Relaxed crystal structures

CsFe2As2 (I4/mmm), relaxed in PBEsol:
{"group": "I4/mmm", "cell": {"a": 3.713, "c": 15.147}, "sites": [["Cs", "2a", 0, 0, 0], ["Fe", "4d", 0, 0.5, 0.25], ["As", "4e", 0, 0, 0.3411]]}

BaFe2N2 (Ibam), relaxed in PBEsol:
{"group": "Ibam", "cell": {"a": 5.164, "b": 6.453, "c": 9.657}, "sites": [["Ba", "4a", 0, 0, 0.25], ["Fe", "8j", 0.1111, 0.342, 0], ["N", "8j", 0.2259, 0.6029, 0]]}
